Relaxed surfaces of TaTi5C3 (C2/m)

Miller indices refer to the conventional cell with roughly a = 5.3 Å, b = 9.2 Å, c = 9.9 Å, beta = 100.3°. A slab's termination, or an adsorbate's site, needn't be the most stable one. Unless it was free, the lattice is the bulk crystal's, which may come from another functional.

A (201) slab (30 C, 10 Ta and 50 Ti atoms), relaxed in r2SCAN with the first 36 atoms held:
90
Lattice="9.3038 0 0 4.6519 10.7369 0 0 0 26.2849" pbc="T T F"
Ti 3.087 0.258 11.06
Ti 6.216 0.258 11.06
Ta 9.304 0.293 11.051
C 6.209 9.575 11.349
C 9.304 9.575 11.349
C 12.398 9.575 11.349
Ta 4.652 8.121 11.647
Ti 7.739 8.156 11.638
Ti 10.868 8.156 11.638
Ti 4.652 5.035 12.242
Ti 7.758 5.032 12.244
Ti 10.85 5.032 12.244
C 3.101 3.626 12.547
C 6.202 3.626 12.547
C 9.304 3.626 12.547
Ti 1.546 2.221 12.849
Ti 7.758 2.221 12.849
Ti 4.652 2.217 12.852
Ta 9.304 9.868 13.447
Ti 6.216 9.833 13.456
Ti 12.391 9.833 13.456
C 4.652 8.414 13.745
C 7.746 8.414 13.745
C 10.861 8.414 13.745
Ti 3.087 6.994 14.034
Ti 6.216 6.994 14.034
Ta 9.304 6.959 14.043
Ti 3.106 3.87 14.64
Ti 6.198 3.87 14.64
Ti 9.304 3.874 14.638
C 1.551 2.465 14.943
C 4.652 2.465 14.943
C 7.753 2.465 14.943
Ti 3.106 1.059 15.245
Ti 6.198 1.059 15.245
Ti 9.304 1.055 15.248
C 3.102 5.778 7.628
C 6.202 5.778 7.628
C 9.304 5.756 7.631
Ti 4.652 7.129 7.606
Ti 7.773 7.131 7.595
Ti 10.834 7.131 7.595
Ti 4.652 4.416 8.138
Ti 7.743 4.427 8.14
Ti 10.864 4.427 8.14
C 4.652 10.706 8.838
C 7.762 10.719 8.834
C 10.846 10.719 8.834
Ti 1.551 1.382 8.851
Ta 4.652 1.444 8.915
Ti 7.752 1.382 8.851
Ti 6.211 9.345 9.23
Ta 9.304 9.302 9.239
Ti 12.396 9.345 9.23
Ti 3.101 6.213 9.789
Ti 6.203 6.213 9.789
Ti 9.304 6.206 9.79
C 4.652 4.814 10.184
C 7.754 4.801 10.18
C 10.854 4.801 10.18
Ti 9.304 3.386 10.449
Ti 3.106 3.403 10.455
Ti 6.198 3.403 10.455
Ta 4.652 8.698 15.843
Ti 7.735 8.668 15.855
Ti 10.873 8.668 15.855
C 6.204 7.228 16.114
C 12.403 7.228 16.114
C 9.304 7.259 16.12
Ta 4.652 5.775 16.538
Ti 7.75 5.814 16.502
Ti 10.857 5.814 16.502
Ti 1.547 2.688 17.046
Ti 4.652 2.694 17.036
Ti 7.757 2.688 17.046
C 3.101 1.326 17.415
C 6.202 1.326 17.415
C 9.304 1.323 17.426
Ti 6.203 10.662 17.445
Ti 9.304 10.652 17.416
Ti 12.404 10.662 17.445
Ti 6.21 7.614 18.182
Ti 12.397 7.614 18.182
Ta 9.304 7.67 18.166
Ta 9.304 4.84 18.586
Ti 3.075 4.913 18.733
Ti 6.229 4.913 18.733
C 4.652 6.277 18.725
C 7.769 6.29 18.692
C 10.838 6.29 18.692

A (15-1) slab (36 C, 12 Ta and 60 Ti atoms), relaxed in r2SCAN:
108
Lattice="10.2107 0 0 -4.3081 13.4286 0 0 0 25.7285" pbc="T T F"
Ti -0.575 12.539 7.639
Ti 4.296 12.498 7.723
C 5.991 11.426 7.944
C 1.091 11.425 7.966
Ti 2.806 1.972 8.191
Ta 7.75 1.95 8.301
C 4.471 0.837 8.42
C 9.475 0.832 8.402
Ti 2.473 10.071 8.46
Ti -2.611 10.338 8.488
Ti 1.839 4.877 8.8
Ti 6.901 4.871 8.814
C 3.542 3.73 8.946
C 8.623 3.715 8.937
Ta -3.414 13.045 9.014
Ti 1.695 13.004 9.106
Ti 0.848 7.717 9.394
Ti 5.901 7.684 9.404
C 2.629 6.617 9.529
C 7.707 6.616 9.523
Ti 0.004 2.443 9.567
Ti 5.09 2.453 9.608
Ti 0.022 10.736 9.745
Ta 5.035 10.721 9.766
Ti -0.906 5.323 10.103
Ti 4.192 5.321 10.137
C 6.724 9.448 10.164
C 1.644 9.451 10.214
Ti 3.482 0.187 10.346
Ti 8.563 0.217 10.389
Ta -1.782 8.282 10.649
Ti 3.305 8.253 10.683
Ti 7.71 3.048 10.901
Ti 2.601 3.063 10.882
C 0.793 12.353 10.884
C 5.906 12.375 10.857
Ti -2.669 11.118 11.306
Ti 2.432 11.116 11.317
C 4.249 1.829 11.441
C 9.381 1.834 11.433
Ta 6.81 5.916 11.507
Ti 1.742 5.955 11.476
Ti 0.809 0.586 11.897
Ti 5.887 0.589 11.913
C 3.387 4.725 11.979
C 8.509 4.73 11.984
Ti 0.876 8.855 12.088
Ti 5.968 8.867 12.107
Ta -0.034 3.523 12.441
Ti 5.024 3.495 12.444
C 2.539 7.633 12.558
C 7.648 7.632 12.557
Ti 0.002 11.761 12.737
Ti 5.09 11.751 12.696
Ti -0.911 6.405 13.032
Ti 4.178 6.394 12.992
C 1.64 10.523 13.17
C 6.742 10.523 13.172
Ti 3.464 1.231 13.285
Ta 8.521 1.204 13.288
Ti -1.789 9.289 13.621
Ti 3.303 9.3 13.641
C 5.101 0.002 13.749
C 5.881 13.425 13.745
Ti 2.6 4.137 13.815
Ti 7.679 4.141 13.831
Ta -2.631 12.24 14.221
C -0.894 2.892 14.296
C 4.238 2.898 14.287
Ti 2.437 12.2 14.252
Ti 1.747 7.039 14.411
Ti 6.848 7.037 14.422
Ti 0.777 1.678 14.828
Ti 5.886 1.664 14.847
C 3.387 5.802 14.844
C -1.727 5.78 14.872
Ti 0.874 9.903 15.046
Ta 5.961 9.873 15.079
Ti -0.075 4.51 15.34
Ti 5.006 4.54 15.382
C 2.536 8.705 15.514
C -2.544 8.708 15.565
Ti -0.013 12.834 15.592
Ti 5.085 12.833 15.626
Ta -0.856 7.435 15.962
Ti 4.158 7.419 15.984
Ti 3.397 2.274 16.12
Ti 8.483 2.283 16.161
C -3.528 11.539 16.205
C 1.551 11.538 16.199
Ti 3.331 10.438 16.334
Ti -1.722 10.472 16.325
Ti 2.485 5.152 16.622
Ta 7.593 5.111 16.715
C -0.136 1.011 16.791
C 4.946 0.996 16.782
Ti -2.721 13.285 16.915
Ti 2.34 13.279 16.928
Ti 6.791 7.818 17.241
C -0.988 3.895 17.327
C 4.016 3.89 17.308
Ti 1.707 8.085 17.269
Ta 0.737 2.777 17.428
Ti 5.681 2.755 17.537
C -1.812 6.73 17.784
C 3.088 6.73 17.762
Ti -0.117 5.658 18.006
Ti 4.754 5.616 18.09
